Relaxed structures from a DFT study of these cases:
- tricarbonyl(1,3-cyclohexadiene)ruthenium adsorbed on a full inhibitor layer of trimethoxy(propyl)silane (bound by Si(nPr)(OMe)3 → SiC6H15O3* + ½ H2; 1.9 per nm²) on bare Ru(0001)
- the reaction Ru(chd)(CO)3 → Ru(chd)(CO)2* + CO* (Ru(chd)(CO)3 = tricarbonyl(1,3-cyclohexadiene)ruthenium) at a full inhibitor layer of trimethoxy(propyl)silane (bound by Si(nPr)(OMe)3 → SiC6H15O3* + ½ H2; 1.9 per nm²) on bare Ru(0001)
- the reaction Ru(chd)(CO)3 → Ru(chd)(CO)3* (between the inhibitors; Ru(chd)(CO)3 = tricarbonyl(1,3-cyclohexadiene)ruthenium) at a full inhibitor layer of trimethoxy(propyl)silane (bound by Si(nPr)(OMe)3 → SiC6H15O3* + ½ H2; 1.9 per nm²) on bare Ru(0001)
- the reaction Ru(chd)(CO)3 → C9H7O3Ru* + H* (by C-H scission; Ru(chd)(CO)3 = tricarbonyl(1,3-cyclohexadiene)ruthenium) at a full inhibitor layer of trimethoxy(propyl)silane (bound by Si(nPr)(OMe)3 → SiC6H15O3* + ½ H2; 1.9 per nm²) on bare Ru(0001)
- the reaction [C6H15O3Si]* + Ru(chd)(CO)3 → [C6H15O3Si]Ru(chd)(CO)2* + CO (Ru(chd)(CO)3 = tricarbonyl(1,3-cyclohexadiene)ruthenium) at a full inhibitor layer of trimethoxy(propyl)silane (bound by Si(nPr)(OMe)3 → SiC6H15O3* + ½ H2; 1.9 per nm²) on bare Ru(0001)
- tricarbonyl(1,3-cyclohexadiene)ruthenium adsorbed on a full inhibitor layer of trimethoxy(propyl)silane (bound by Si(nPr)(OMe)3 → SiC6H15O3* + ½ H2; 1.9 per nm²), less one molecule per cell, on bare Ru(0001)
- the reaction Ru(chd)(CO)3 → Ru(chd)(CO)2* + CO* (Ru(chd)(CO)3 = tricarbonyl(1,3-cyclohexadiene)ruthenium) at a full inhibitor layer of trimethoxy(propyl)silane (bound by Si(nPr)(OMe)3 → SiC6H15O3* + ½ H2; 1.9 per nm²), less one molecule per cell, on bare Ru(0001)

They can include metastable forms and reference structures, such as a clean host or a free molecule. Learned potentials proposed many of the starting structures, and made any amorphous part.

A slab (C27H53O12Ru101Si3), relaxed in r2SCAN+rVV10 with the first 50 atoms held:
196
Lattice="13.485 0 0 -6.7425 11.6784 0 0 0 30" pbc="T T F"
Ru 0 1.557 6
Ru 2.697 1.557 6
Ru 5.394 1.557 6
Ru 8.091 1.557 6
Ru 10.788 1.557 6
Ru -1.349 3.893 6
Ru 1.348 3.893 6
Ru 4.045 3.893 6
Ru 6.742 3.893 6
Ru 9.439 3.893 6
Ru -2.697 6.229 6
Ru 0 6.229 6
Ru 2.697 6.229 6
Ru 5.394 6.229 6
Ru 8.091 6.229 6
Ru -4.046 8.564 6
Ru -1.349 8.564 6
Ru 1.348 8.564 6
Ru 4.045 8.564 6
Ru 6.742 8.564 6
Ru -5.394 10.9 6
Ru -2.697 10.9 6
Ru 0 10.9 6
Ru 2.697 10.9 6
Ru 5.394 10.9 6
Ru 1.348 0.779 8.126
Ru 4.045 0.779 8.126
Ru 6.742 0.779 8.126
Ru 9.439 0.779 8.126
Ru 12.136 0.779 8.126
Ru 0 3.114 8.126
Ru 2.697 3.114 8.126
Ru 5.394 3.114 8.126
Ru 8.091 3.114 8.126
Ru 10.788 3.114 8.126
Ru -1.349 5.45 8.126
Ru 1.348 5.45 8.126
Ru 4.045 5.45 8.126
Ru 6.742 5.45 8.126
Ru 9.439 5.45 8.126
Ru -2.697 7.786 8.126
Ru 0 7.786 8.126
Ru 2.697 7.786 8.126
Ru 5.394 7.786 8.126
Ru 8.091 7.786 8.126
Ru -4.046 10.121 8.126
Ru -1.349 10.121 8.126
Ru 1.348 10.121 8.126
Ru 4.045 10.121 8.126
Ru 6.742 10.121 8.126
Ru 5.379 1.538 10.249
Ru 10.783 1.548 10.236
Ru 0.002 1.566 10.236
Ru 8.101 1.553 10.245
Ru -1.338 3.9 10.243
Ru 4.031 3.885 10.24
Ru 6.736 3.895 10.245
Ru 9.443 3.893 10.238
Ru -2.691 6.224 10.223
Ru 0.01 6.225 10.248
Ru -4.061 8.575 10.25
Ru -1.331 8.565 10.242
Ru 4.039 8.573 10.245
Ru -5.388 10.904 10.241
Ru -2.706 10.893 10.217
Ru 2.713 1.564 10.26
Ru 1.366 3.892 10.303
Ru 2.685 6.212 10.285
Ru 5.389 6.237 10.261
Ru 8.09 6.25 10.253
Ru 1.35 8.566 10.258
Ru 6.747 8.569 10.264
Ru 0.014 10.908 10.274
Ru 2.705 10.904 10.258
Ru 5.387 10.898 10.254
Ru 10.774 3.126 12.247
Ru 1.299 0.797 12.27
Ru 6.777 0.834 12.308
Ru 12.135 0.753 12.265
Ru -0.048 3.099 12.314
Ru 8.085 3.134 12.26
Ru -1.403 5.486 12.305
Ru 4.047 5.493 12.325
Ru 6.769 5.462 12.268
Ru 9.452 5.457 12.254
Ru -2.692 7.773 12.259
Ru 0.03 7.78 12.273
Ru 2.682 7.793 12.278
Ru 5.353 7.811 12.308
Ru -4.067 10.111 12.33
Ru -1.271 10.078 12.303
Ru 1.379 10.113 12.342
Ru 4.042 10.158 12.282
Ru 6.765 10.159 12.336
Ru 4.064 0.802 12.438
Ru 9.41 0.811 12.387
Ru 5.411 3.128 12.36
Ru 1.31 5.465 12.38
Ru 8.091 7.789 12.376
Ru 2.654 3.031 12.584
C -2.683 10.837 13.606
C 4.74 4.048 14
H -2.714 7.765 14.269
H 7.516 1.218 14.413
C 8.643 1.229 14.409
O -0.855 3.115 14.446
O 4.639 5.203 14.44
H 6.943 5.628 14.391
C -1.966 5.695 14.392
H 10.054 2.871 14.536
O 5.239 7.987 14.531
O -2.019 10.301 14.513
H 11.832 1.216 14.559
C 2.364 2.711 14.581
H 8.385 3.369 14.626
H -2.934 5.217 14.609
H 3.277 7.446 14.612
C 7.999 7.525 14.565
H -1.004 7.599 14.649
O 1.525 10.144 14.634
O 6.787 10.176 14.591
H 1.25 0.168 14.726
Ru 4.288 2.239 14.671
H 8.663 5.477 14.723
O 0.783 5.362 14.799
H 0.917 8.204 14.783
C -1.975 7.141 14.85
C 9.087 2.591 14.981
C 7.776 6.067 14.981
H -4.532 7.89 14.953
Si -0.68 4.642 15.114
Si 6.652 8.593 15.12
C -1.108 1.926 15.199
H -4.716 10.34 15.223
C 4.027 7.883 15.282
C -5.653 10.904 15.255
O 1.537 2.787 15.436
C 0.904 9.107 15.4
Si 2.203 11.44 15.441
H -0.173 1.491 15.533
H 2.726 5.297 15.48
H 3.711 8.871 15.607
H -0.124 9.383 15.637
H 5.926 0.261 15.811
C 1.744 5.599 15.834
O 3.753 11.047 15.801
H -3.226 11.444 16.03
H 11.747 2.167 16.054
H 6.604 2.71 16.123
H 1.746 6.663 16.074
H 4.18 7.209 16.126
C 5.232 1.007 16.169
C 3.846 0.751 16.331
C -2.34 7.385 16.316
H 1.468 8.915 16.318
H -5.947 11.105 16.289
C 5.607 2.368 16.361
C 7.413 5.783 16.441
C 9.242 2.748 16.498
H -2.462 8.455 16.509
H 7.322 4.71 16.61
H -3.268 6.87 16.578
C 4.545 3.245 16.701
H 9.627 3.746 16.73
H 4.754 4.309 16.657
O -0.897 4.496 16.728
H 1.495 5.039 16.732
H 6.46 6.242 16.711
O 6.366 8.718 16.735
H 9.954 2.022 16.895
O 1.39 11.625 16.852
H 5.407 11.561 16.893
H 8.311 2.592 17.042
H -1.557 6.992 16.969
H 8.179 6.165 17.12
C 4.399 11.174 17.056
H 2.013 1.302 17.283
H 0.387 3 17.419
H 8.348 8.707 17.401
C 3.086 1.366 17.477
H 4.492 10.194 17.53
H 2.632 3.479 17.613
H 10.605 0.174 17.727
C 3.499 2.824 17.696
C -0.387 3.684 17.769
C 7.323 8.819 17.771
C 1.295 10.888 18.049
H 2.071 10.122 18.137
H 0.317 10.402 18.109
H -1.207 3.105 18.205
H 7.235 9.795 18.259
H 3.273 0.767 18.38
H 7.138 8.04 18.513
H 0.03 4.325 18.55
H 3.897 2.969 18.71
H 1.393 11.574 18.895

A slab (C18H45O9Ru100Si3), relaxed in r2SCAN+rVV10 with the first 50 atoms held:
175
Lattice="13.485 0 0 -6.7425 11.6784 0 0 0 27.5" pbc="T T F"
Ru 0 1.557 6
Ru 2.697 1.557 6
Ru 5.394 1.557 6
Ru 8.091 1.557 6
Ru 10.788 1.557 6
Ru -1.349 3.893 6
Ru 1.348 3.893 6
Ru 4.045 3.893 6
Ru 6.742 3.893 6
Ru 9.439 3.893 6
Ru -2.697 6.229 6
Ru 0 6.229 6
Ru 2.697 6.229 6
Ru 5.394 6.229 6
Ru 8.091 6.229 6
Ru -4.046 8.564 6
Ru -1.349 8.564 6
Ru 1.348 8.564 6
Ru 4.045 8.564 6
Ru 6.742 8.564 6
Ru -5.394 10.9 6
Ru -2.697 10.9 6
Ru 0 10.9 6
Ru 2.697 10.9 6
Ru 5.394 10.9 6
Ru 1.348 0.779 8.126
Ru 4.045 0.779 8.126
Ru 6.742 0.779 8.126
Ru 9.439 0.779 8.126
Ru 12.136 0.779 8.126
Ru 0 3.114 8.126
Ru 2.697 3.114 8.126
Ru 5.394 3.114 8.126
Ru 8.091 3.114 8.126
Ru 10.788 3.114 8.126
Ru -1.349 5.45 8.126
Ru 1.348 5.45 8.126
Ru 4.045 5.45 8.126
Ru 6.742 5.45 8.126
Ru 9.439 5.45 8.126
Ru -2.697 7.786 8.126
Ru 0 7.786 8.126
Ru 2.697 7.786 8.126
Ru 5.394 7.786 8.126
Ru 8.091 7.786 8.126
Ru -4.046 10.121 8.126
Ru -1.349 10.121 8.126
Ru 1.348 10.121 8.126
Ru 4.045 10.121 8.126
Ru 6.742 10.121 8.126
Ru 8.089 1.554 10.235
Ru -1.347 3.901 10.249
Ru 6.743 3.896 10.237
Ru 9.435 3.897 10.247
Ru -1.35 8.564 10.239
Ru 4.038 8.56 10.244
Ru 6.739 8.575 10.244
Ru -2.693 10.898 10.249
Ru 5.396 10.903 10.246
Ru 0.002 1.551 10.257
Ru 2.694 1.554 10.262
Ru 5.41 1.552 10.255
Ru 10.782 1.556 10.251
Ru 1.348 3.895 10.255
Ru 4.04 3.894 10.254
Ru -2.691 6.222 10.251
Ru -0.003 6.223 10.263
Ru 2.697 6.234 10.262
Ru 5.394 6.227 10.256
Ru 8.089 6.229 10.262
Ru -4.05 8.567 10.262
Ru 1.348 8.565 10.266
Ru -5.394 10.898 10.264
Ru 0.006 10.905 10.254
Ru 2.688 10.895 10.271
Ru 1.347 0.783 12.333
Ru 4.061 0.804 12.278
Ru 9.455 0.801 12.294
Ru 12.09 0.78 12.269
Ru -0.026 3.1 12.317
Ru 2.729 3.109 12.275
Ru 5.375 3.139 12.304
Ru 8.118 3.134 12.286
Ru 10.747 3.106 12.274
Ru 9.41 5.446 12.299
Ru 1.384 5.457 12.346
Ru 4.069 5.46 12.298
Ru 6.747 5.456 12.304
Ru 5.392 7.75 12.29
Ru 8.081 7.741 12.287
Ru -2.712 7.783 12.286
Ru -0.004 7.798 12.287
Ru 2.719 7.787 12.294
Ru -4.013 10.101 12.334
Ru -1.353 10.095 12.27
Ru 4.042 10.122 12.303
Ru 6.7 10.1 12.347
Ru 6.728 0.803 12.365
Ru -1.377 5.47 12.372
Ru 1.339 10.12 12.361
H 5.486 2.963 14.418
H 5.183 0.5 14.532
C 6.215 0.905 14.469
O -0.12 3.096 14.535
H 4.379 9.905 14.528
C 6.571 9.854 14.494
O 1.323 0.716 14.585
H 12.349 1.314 14.607
O 1.369 5.347 14.62
C -1.476 5.618 14.564
H -0.682 7.628 14.594
H 6.879 8.803 14.641
O -4.098 10.101 14.589
O 1.169 10.196 14.637
H 2.247 2.541 14.711
H -2.434 7.536 14.677
H -2.411 5.106 14.838
H 2.513 8.654 14.832
H -2.108 9.695 14.832
H 9.907 0.744 14.929
H 7.165 2.813 14.907
C 6.186 2.334 15.028
H 3.24 4.606 15.136
Si -0.049 4.665 15.128
H 3.087 6.367 15.066
C -1.51 7.058 15.058
Si -5.512 10.802 15.116
C -1.055 2.236 15.19
H 11.443 2.707 15.229
C 5.241 10.067 15.218
C 2.176 1.622 15.296
H 3.182 1.208 15.393
C 2.586 5.449 15.378
C 1.724 9.127 15.423
C -2.953 10.028 15.44
Si 0.484 11.458 15.503
H 9.268 2.236 15.641
H 5.131 11.104 15.553
H 0.951 8.393 15.655
C 9.528 1.195 15.859
H -2.709 10.997 15.869
H 5.031 8.081 16.041
H -0.697 1.996 16.196
H -3.137 9.307 16.236
H 1.75 1.845 16.278
H 2.151 9.527 16.345
O 8.416 0.494 16.371
H 2.354 5.465 16.443
C 5.088 9.114 16.4
C 5.719 2.488 16.478
H 10.32 1.171 16.613
H 4.738 2.032 16.632
C -1.432 7.262 16.573
H 5.647 3.545 16.748
O 0.221 4.459 16.743
O -0.422 10.743 16.678
O -5.524 10.875 16.747
H -1.397 8.322 16.828
H -0.528 6.802 16.979
H 4.195 9.326 16.991
H -2.293 6.809 17.075
H 5.956 9.194 17.057
H 6.42 2.01 17.166
H -1.764 4.292 17.379
H 2.85 0.211 17.58
C -0.739 4.229 17.757
C -4.709 11.214 17.848
C -0.068 10.527 18.031
H 0.497 9.595 18.142
H -0.583 3.237 18.19
H -4.279 10.309 18.286
H 0.533 11.35 18.423
H -0.618 4.975 18.546
H 1.413 0.024 18.603
H -0.988 10.443 18.615

A slab (C27H53O12Ru101Si3), relaxed in r2SCAN+rVV10 with the first 50 atoms held:
196
Lattice="13.485 0 0 -6.7425 11.6784 0 0 0 30" pbc="T T F"
Ru 0 1.557 6
Ru 2.697 1.557 6
Ru 5.394 1.557 6
Ru 8.091 1.557 6
Ru 10.788 1.557 6
Ru -1.349 3.893 6
Ru 1.348 3.893 6
Ru 4.045 3.893 6
Ru 6.742 3.893 6
Ru 9.439 3.893 6
Ru -2.697 6.229 6
Ru 0 6.229 6
Ru 2.697 6.229 6
Ru 5.394 6.229 6
Ru 8.091 6.229 6
Ru -4.046 8.564 6
Ru -1.349 8.564 6
Ru 1.348 8.564 6
Ru 4.045 8.564 6
Ru 6.742 8.564 6
Ru -5.394 10.9 6
Ru -2.697 10.9 6
Ru 0 10.9 6
Ru 2.697 10.9 6
Ru 5.394 10.9 6
Ru 1.348 0.779 8.126
Ru 4.045 0.779 8.126
Ru 6.742 0.779 8.126
Ru 9.439 0.779 8.126
Ru 12.136 0.779 8.126
Ru 0 3.114 8.126
Ru 2.697 3.114 8.126
Ru 5.394 3.114 8.126
Ru 8.091 3.114 8.126
Ru 10.788 3.114 8.126
Ru -1.349 5.45 8.126
Ru 1.348 5.45 8.126
Ru 4.045 5.45 8.126
Ru 6.742 5.45 8.126
Ru 9.439 5.45 8.126
Ru -2.697 7.786 8.126
Ru 0 7.786 8.126
Ru 2.697 7.786 8.126
Ru 5.394 7.786 8.126
Ru 8.091 7.786 8.126
Ru -4.046 10.121 8.126
Ru -1.349 10.121 8.126
Ru 1.348 10.121 8.126
Ru 4.045 10.121 8.126
Ru 6.742 10.121 8.126
Ru 5.406 1.552 10.245
Ru -2.686 6.221 10.238
Ru 2.702 6.231 10.248
Ru -1.351 8.565 10.241
Ru 4.037 8.567 10.247
Ru 6.742 8.579 10.239
Ru -5.405 10.901 10.246
Ru -2.692 10.9 10.235
Ru 0.01 10.903 10.243
Ru 5.388 10.909 10.228
Ru 0.004 1.551 10.272
Ru 2.689 1.558 10.257
Ru 8.091 1.551 10.253
Ru 10.786 1.553 10.268
Ru -1.344 3.891 10.256
Ru 1.35 3.891 10.256
Ru 4.044 3.891 10.258
Ru 6.748 3.9 10.25
Ru 9.446 3.894 10.264
Ru -0.004 6.217 10.257
Ru 5.394 6.223 10.25
Ru 8.094 6.232 10.278
Ru -4.049 8.561 10.257
Ru 1.351 8.56 10.264
Ru 2.689 10.902 10.275
Ru 1.357 0.732 12.349
Ru 4.038 0.778 12.269
Ru 6.704 0.789 12.339
Ru 12.133 0.751 12.281
Ru 0.009 3.108 12.336
Ru 2.728 3.104 12.274
Ru 5.37 3.122 12.312
Ru 8.121 3.129 12.302
Ru 10.778 3.11 12.286
Ru 4.068 5.441 12.288
Ru 6.736 5.443 12.321
Ru 9.446 5.449 12.327
Ru 1.401 5.457 12.33
Ru -2.718 7.811 12.286
Ru -0.012 7.793 12.274
Ru 2.722 7.789 12.275
Ru 5.372 7.773 12.307
Ru 8.075 7.806 12.321
Ru -3.991 10.127 12.263
Ru -1.381 10.118 12.271
Ru 1.349 10.088 12.341
Ru 4.053 10.113 12.278
Ru 9.459 0.789 12.357
Ru -1.371 5.472 12.364
Ru 6.735 10.078 12.356
H 8.095 4.703 13.401
H 5.529 7.671 14.278
H -0.475 7.754 14.344
H 8.017 8.54 14.328
C 7.12 9.234 14.307
H 5.4 2.806 14.376
C 6.398 0.87 14.487
C -1.392 5.78 14.521
H -2.231 7.78 14.528
O 1.493 0.319 14.609
O 0.035 3.233 14.599
O 1.432 5.491 14.579
O 1.121 10.067 14.614
H 5.51 0.253 14.701
O 9.288 0.655 14.719
H 4.478 11.63 14.713
H 11.542 2.623 14.788
H 3.341 6.176 14.849
H -0.695 1.362 14.95
H 7.097 2.887 14.874
H -2.326 5.352 14.911
C -1.318 7.256 14.887
C 5.944 8.483 14.947
H 3.448 0.868 15.02
H 2.253 2.184 15.004
C 6.187 2.292 15
H 2.878 9.03 15.017
Si 0.012 4.821 15.131
H 1.387 8.081 15.059
H 5.116 9.173 15.121
Si 1.089 11.662 15.146
C -0.953 2.386 15.198
C 2.431 1.153 15.31
H 3.097 4.486 15.338
C 2.649 5.484 15.339
C 1.829 9.039 15.327
C 10.444 0.188 15.441
Si -5.859 10.636 15.399
H -2.955 9.947 15.542
H 9.793 3.4 15.725
H 8.254 5.252 15.894
H 7.127 7.044 16.034
H 3.48 10.975 16.027
H 10.776 0.968 16.122
C 6.306 7.737 16.227
H -3.762 8.502 16.193
H -0.96 2.519 16.284
O 6.327 11.102 16.276
H 2.316 1.039 16.39
C 5.702 2.424 16.443
H 2.44 5.814 16.359
C -1.124 7.589 16.365
H 1.749 9.206 16.403
C -3.554 9.561 16.38
H -1.086 8.67 16.512
O -4.753 10.286 16.546
H 4.828 1.795 16.632
H 5.454 7.163 16.604
H 5.434 3.461 16.665
C 9.324 3.616 16.68
C 8.446 4.641 16.771
O 0.101 4.744 16.759
H -0.199 7.159 16.752
O 1.208 11.579 16.788
H 1.348 3.09 17.036
H -1.941 7.176 16.962
H 6.627 8.429 17.01
H 6.49 2.134 17.141
H -0.813 11.176 17.15
H -2.985 9.641 17.306
C 0.835 3.874 17.602
C 0.165 11.135 17.641
C 6.349 11.487 17.644
H 9.336 1.766 17.742
H 0.019 0.817 17.76
C 9.681 2.805 17.879
H 6.766 5.501 17.88
H 10.775 2.741 17.971
C 7.646 4.877 17.959
H 0.351 10.107 17.965
H 5.32 11.489 18.009
H 1.574 4.445 18.167
H 6.946 10.794 18.239
H 0.15 3.412 18.316
H 6.877 0.1 18.523
C 7.828 4.045 19.087
O -4.81 8.577 19.085
C 9.092 3.375 19.155
C 8.938 7.458 19.154
C -2.249 5.621 19.28
Ru 9.324 5.598 19.337
O -1.106 5.612 19.433
H 7.092 4.001 19.88
H 9.293 2.797 20.051
C 9.129 5.684 21.191
O 9.043 5.802 22.333

A slab (C27H53O12Ru101Si3), relaxed in r2SCAN+rVV10 with the first 50 atoms held:
196
Lattice="13.485 0 0 -6.7425 11.6784 0 0 0 30" pbc="T T F"
Ru 0 1.557 6
Ru 2.697 1.557 6
Ru 5.394 1.557 6
Ru 8.091 1.557 6
Ru 10.788 1.557 6
Ru -1.349 3.893 6
Ru 1.348 3.893 6
Ru 4.045 3.893 6
Ru 6.742 3.893 6
Ru 9.439 3.893 6
Ru -2.697 6.229 6
Ru 0 6.229 6
Ru 2.697 6.229 6
Ru 5.394 6.229 6
Ru 8.091 6.229 6
Ru -4.046 8.564 6
Ru -1.349 8.564 6
Ru 1.348 8.564 6
Ru 4.045 8.564 6
Ru 6.742 8.564 6
Ru -5.394 10.9 6
Ru -2.697 10.9 6
Ru 0 10.9 6
Ru 2.697 10.9 6
Ru 5.394 10.9 6
Ru 1.348 0.779 8.126
Ru 4.045 0.779 8.126
Ru 6.742 0.779 8.126
Ru 9.439 0.779 8.126
Ru 12.136 0.779 8.126
Ru 0 3.114 8.126
Ru 2.697 3.114 8.126
Ru 5.394 3.114 8.126
Ru 8.091 3.114 8.126
Ru 10.788 3.114 8.126
Ru -1.349 5.45 8.126
Ru 1.348 5.45 8.126
Ru 4.045 5.45 8.126
Ru 6.742 5.45 8.126
Ru 9.439 5.45 8.126
Ru -2.697 7.786 8.126
Ru 0 7.786 8.126
Ru 2.697 7.786 8.126
Ru 5.394 7.786 8.126
Ru 8.091 7.786 8.126
Ru -4.046 10.121 8.126
Ru -1.349 10.121 8.126
Ru 1.348 10.121 8.126
Ru 4.045 10.121 8.126
Ru 6.742 10.121 8.126
Ru 5.399 1.55 10.244
Ru 8.092 1.548 10.249
Ru 2.691 1.555 10.247
Ru 6.744 3.896 10.245
Ru -2.687 6.229 10.24
Ru 2.7 6.231 10.247
Ru 5.389 6.224 10.242
Ru -1.352 8.57 10.244
Ru 4.036 8.574 10.246
Ru 6.745 8.577 10.228
Ru -2.692 10.9 10.248
Ru 5.398 10.899 10.243
Ru 0 1.552 10.261
Ru 10.794 1.553 10.259
Ru -1.345 3.897 10.253
Ru 1.348 3.895 10.258
Ru 4.04 3.894 10.255
Ru 9.449 3.894 10.258
Ru -0.004 6.224 10.254
Ru 8.096 6.223 10.252
Ru -4.048 8.567 10.273
Ru 1.349 8.565 10.264
Ru -5.407 10.892 10.268
Ru 0.005 10.904 10.251
Ru 2.694 10.906 10.273
Ru 12.158 0.736 12.286
Ru 1.344 0.779 12.293
Ru 4.016 0.802 12.275
Ru 6.712 0.81 12.342
Ru 9.476 0.803 12.35
Ru 0.003 3.102 12.334
Ru 2.714 3.082 12.281
Ru 5.364 3.121 12.306
Ru 8.116 3.133 12.284
Ru 10.792 3.11 12.28
Ru 4.057 5.439 12.281
Ru 6.732 5.422 12.3
Ru 9.441 5.439 12.31
Ru 1.386 5.465 12.331
Ru -2.696 7.801 12.294
Ru -0.002 7.81 12.275
Ru 2.707 7.793 12.27
Ru 5.364 7.778 12.304
Ru 8.066 7.776 12.307
Ru -1.352 10.114 12.274
Ru 1.351 10.108 12.346
Ru 4.06 10.125 12.286
Ru -4.026 10.151 12.344
Ru -1.371 5.486 12.363
Ru 6.729 10.055 12.429
H 8.107 4.662 13.399
H 5.014 7.657 14.173
H 7.922 7.876 14.166
C 7.07 8.682 14.203
H 5.513 2.936 14.311
H -2.364 7.722 14.423
C 6.495 0.967 14.5
C -1.459 5.744 14.535
O 9.422 0.829 14.638
O -0.076 3.241 14.565
O 1.374 5.519 14.578
H -0.597 7.738 14.564
O 1.288 10.237 14.624
O -4.177 10.272 14.624
H 5.656 0.304 14.713
H -0.277 1.226 14.828
H 3.285 6.205 14.79
H 11.042 2.041 14.937
H -2.384 5.242 14.851
H 6.642 5.937 14.923
C -1.503 7.214 14.934
C 5.877 7.957 14.857
H 3.66 0.289 14.954
C 6.172 2.363 15.027
H 1.821 8.294 14.977
Si 7.985 0.154 15.132
H 7.071 2.984 15.106
Si -0.032 4.805 15.138
H 3.167 9.456 15.065
H 9.477 2.836 15.208
H -2.211 10.421 15.187
H 1.299 1.864 15.302
C 0.223 2.06 15.319
H 3.059 4.523 15.304
C 2.606 5.52 15.307
C 2.115 9.289 15.321
C -3.157 10.947 15.347
C 10.042 1.911 15.356
Si -5.53 9.728 15.414
H 5.347 8.66 15.51
C 6.25 6.69 15.618
O -6.287 11.032 16.042
H 5.127 11.009 16.049
H 5.38 6.265 16.126
H 4.432 1.856 16.215
H -0.14 2.168 16.342
C 5.379 2.389 16.331
H 2.433 5.868 16.328
H 10.094 1.664 16.418
H 7.016 6.906 16.363
C -1.658 7.529 16.424
H 1.971 9.382 16.398
H -3.384 10.982 16.417
H 5.145 3.415 16.632
H -1.636 8.61 16.592
O -5.048 8.81 16.684
O 8.174 0.118 16.768
H 10.952 3.959 16.765
O 0.097 4.734 16.764
H 9.149 5.75 16.756
H -2.61 7.155 16.805
C 5.967 10.96 16.752
H 7.118 4.347 17.049
H -0.855 7.073 17.006
H 5.939 1.919 17.14
H 1.767 3.541 17.196
H -0.541 11.258 17.216
H 5.892 10.043 17.347
H 12.649 0.136 17.428
C 9.181 4.95 17.49
C 8.011 4.154 17.627
C 0.972 4.108 17.687
C 10.539 4.318 17.723
C 0.463 11.263 17.655
H 0.722 10.238 17.936
C -4.706 9.279 17.985
H -2.223 5.071 18.05
H -3.628 9.187 18.137
H -5.004 10.322 18.127
H 0.398 3.426 18.319
H 1.426 4.869 18.325
H 7.186 0.194 18.561
C 8.028 3.192 18.664
C 10.487 3.201 18.71
H 8.274 8.662 18.727
H 7.14 2.62 18.894
O 5.924 7.323 18.906
C 6.747 6.517 19.021
H 11.418 2.808 19.102
C 9.306 2.757 19.197
Ru 8.124 5.329 19.464
H 9.289 2.009 19.983
C 9.521 6.491 20.034
O -3.151 7.268 20.292
C 7.348 4.947 21.159
O 6.874 4.698 22.176
